Relaxed structures: P-6m2 LiPd(10-10) on I41/amd Sn(100)

8 cells of LiPd(10-10) on 5 of Sn(100), with [1-21-6] along [012]; the film is strained by +3.5% and −1.5% in the plane and −0.7% along its normal. The learned potential PET-MAD placed the film on the substrate, for up to three pairs of terminations. DFT then relaxed up to 6 Å on each side of the interface, with the rest of the substrate held and the rest of the film rigid, and the same atoms of each slab alone.

The interface (40 Li, 40 Pd and 40 Sn atoms), relaxed in r2SCAN+rVV10:
120
Lattice="-6.3705 5.8365 0 -9.5558 -5.8365 0 0 0 34.56" pbc="T T F"
Sn -9.994 -2.914 6.768
Sn -6.809 -2.914 6.768
Sn -13.18 0.004 6.807
Sn -9.995 0.004 6.807
Sn -6.81 0.004 6.807
Sn -3.624 0.004 6.807
Sn -0.439 0.004 6.807
Sn -9.994 2.922 6.768
Sn -6.809 2.922 6.768
Sn -3.623 2.922 6.768
Sn -11.319 -2.92 9.508
Sn -8.133 -2.92 9.508
Sn -4.948 -2.92 9.508
Sn -14.978 -0.002 9.526
Sn -11.792 -0.001 9.526
Sn -8.607 -0.001 9.526
Sn -5.422 -0.001 9.526
Sn -2.237 -0.002 9.526
Sn -8.133 2.917 9.508
Sn -4.948 2.917 9.508
Sn -10.363 -2.887 12.383
Sn -9.567 -0.017 12.386
Sn -6.396 0.041 12.398
Sn -3.973 2.892 12.383
Sn -10.359 2.951 12.386
Sn -6.384 5.822 12.396
Sn -7.222 -2.916 12.663
Sn -12.695 0.006 12.685
Sn -3.124 0.003 12.689
Sn -7.244 2.931 12.687
Sn -10.74 -3.11 15.272
Sn -5.931 -0.257 15.279
Sn -15.515 -0.014 15.32
Sn -9.173 0.225 15.268
Sn -10.759 2.96 15.314
Sn -4.434 3.204 15.259
Sn -7.691 -2.786 15.736
Sn -12.228 -0.101 15.765
Sn -2.88 0.202 15.759
Sn -7.485 2.759 15.765
Pd -5.171 1.49 17.2
Pd -9.951 -1.427 17.257
Pd -12.361 -2.843 17.408
Pd -7.561 0.048 17.417
Pd -14.285 0.798 17.494
Pd -12.004 2.2 17.494
Pd -9.492 3.703 17.493
Pd -7.242 5.133 17.5
Li -10.162 -3.996 18.078
Li -5.364 -1.084 18.082
Li -9.762 1.162 18.069
Li -4.999 4.087 18.068
Li -7.812 -2.456 18.41
Li -12.094 -0.364 18.431
Li -3.06 0.462 18.424
Li -7.292 2.554 18.429
Pd -11.121 -2.175 19.824
Pd -8.795 -0.652 19.821
Pd -6.337 0.743 19.82
Pd -4.022 2.27 19.815
Pd -15.535 0.046 19.856
Pd -13.145 1.507 19.914
Pd -10.755 2.964 19.855
Pd -8.368 4.424 19.918
Li -8.986 -3.256 20.638
Li -6.564 -1.755 20.622
Li -13.356 -1.069 20.619
Li -4.208 -0.339 20.65
Li -10.928 0.433 20.646
Li -1.787 1.161 20.623
Li -8.574 1.851 20.617
Li -6.151 3.353 20.652
Pd -12.348 -2.871 22.198
Pd -9.958 -1.412 22.207
Pd -7.569 0.049 22.198
Pd -14.342 0.769 22.23
Pd -5.18 1.507 22.204
Pd -11.946 2.244 22.23
Pd -9.565 3.687 22.233
Pd -7.168 5.162 22.233
Li -10.157 -3.964 23.024
Li -7.768 -2.505 23.024
Li -5.379 -1.046 23.024
Li -12.148 -0.317 23.024
Li -2.99 0.413 23.024
Li -9.759 1.143 23.024
Li -7.37 2.602 23.024
Li -4.981 4.061 23.024
Pd -11.153 -2.143 24.589
Pd -8.764 -0.684 24.589
Pd -15.532 0.046 24.589
Pd -6.375 0.775 24.589
Pd -13.143 1.505 24.589
Pd -3.986 2.235 24.589
Pd -10.754 2.964 24.589
Pd -8.365 4.423 24.589
Li -8.958 -3.232 25.411
Li -6.569 -1.773 25.411
Li -13.338 -1.044 25.411
Li -4.18 -0.314 25.411
Li -10.949 0.416 25.411
Li -1.791 1.145 25.411
Li -8.56 1.875 25.411
Li -6.171 3.334 25.411
Pd -12.353 -2.875 26.93
Pd -9.964 -1.416 26.93
Pd -7.575 0.043 26.93
Pd -14.343 0.773 26.93
Pd -5.186 1.502 26.93
Pd -11.955 2.232 26.93
Pd -9.566 3.691 26.93
Pd -7.177 5.15 26.93
Li -10.164 -3.968 27.866
Li -7.775 -2.508 27.866
Li -5.386 -1.049 27.866
Li -12.154 -0.32 27.866
Li -2.997 0.41 27.866
Li -9.765 1.139 27.866
Li -7.377 2.598 27.866
Li -4.988 4.058 27.866

The strained slab of P-6m2 LiPd(10-10) alone (40 Li and 40 Pd atoms), relaxed in r2SCAN+rVV10:
80
Lattice="-6.3705 5.8365 0 -9.5558 -5.8365 0 0 0 24" pbc="T T F"
Pd -12.339 -2.873 6.884
Pd -9.95 -1.414 6.885
Pd -7.56 0.046 6.885
Pd -14.329 0.775 6.885
Pd -5.173 1.505 6.885
Pd -11.94 2.234 6.885
Pd -9.552 3.693 6.884
Pd -7.163 5.152 6.884
Li -10.15 -3.967 7.208
Li -7.759 -2.507 7.201
Li -5.371 -1.048 7.208
Li -12.14 -0.319 7.205
Li -2.983 0.411 7.204
Li -9.75 1.14 7.2
Li -7.362 2.6 7.212
Li -4.973 4.058 7.209
Pd -11.148 -2.137 9.166
Pd -8.759 -0.678 9.166
Pd -15.527 0.051 9.166
Pd -6.37 0.781 9.166
Pd -13.138 1.511 9.166
Pd -3.981 2.241 9.166
Pd -10.75 2.97 9.166
Pd -8.361 4.429 9.166
Li -8.958 -3.231 9.753
Li -6.57 -1.773 9.756
Li -13.337 -1.041 9.757
Li -4.181 -0.313 9.754
Li -10.948 0.417 9.752
Li -1.792 1.146 9.755
Li -8.561 1.875 9.756
Li -6.171 3.335 9.758
Pd -12.343 -2.865 11.474
Pd -9.954 -1.406 11.474
Pd -7.564 0.053 11.475
Pd -14.334 0.782 11.475
Pd -5.175 1.512 11.475
Pd -11.944 2.242 11.475
Pd -9.555 3.701 11.474
Pd -7.166 5.16 11.474
Li -10.151 -3.959 12.243
Li -7.762 -2.5 12.243
Li -5.373 -1.041 12.243
Li -12.142 -0.311 12.243
Li -2.984 0.418 12.243
Li -9.753 1.148 12.243
Li -7.364 2.607 12.243
Li -4.975 4.066 12.243
Pd -11.147 -2.137 13.808
Pd -8.758 -0.678 13.808
Pd -15.526 0.051 13.808
Pd -6.369 0.781 13.808
Pd -13.137 1.51 13.808
Pd -3.98 2.24 13.808
Pd -10.748 2.97 13.808
Pd -8.359 4.429 13.808
Li -8.952 -3.227 14.63
Li -6.563 -1.768 14.63
Li -13.332 -1.038 14.63
Li -4.174 -0.308 14.63
Li -10.943 0.421 14.63
Li -1.785 1.151 14.63
Li -8.554 1.88 14.63
Li -6.165 3.339 14.63
Pd -12.347 -2.87 16.149
Pd -9.958 -1.411 16.149
Pd -7.569 0.048 16.149
Pd -14.337 0.778 16.149
Pd -5.18 1.508 16.149
Pd -11.949 2.237 16.149
Pd -9.56 3.696 16.149
Pd -7.171 5.155 16.149
Li -10.158 -3.962 17.085
Li -7.769 -2.503 17.085
Li -5.38 -1.044 17.085
Li -12.148 -0.314 17.085
Li -2.991 0.415 17.085
Li -9.759 1.145 17.085
Li -7.371 2.604 17.085
Li -4.982 4.063 17.085
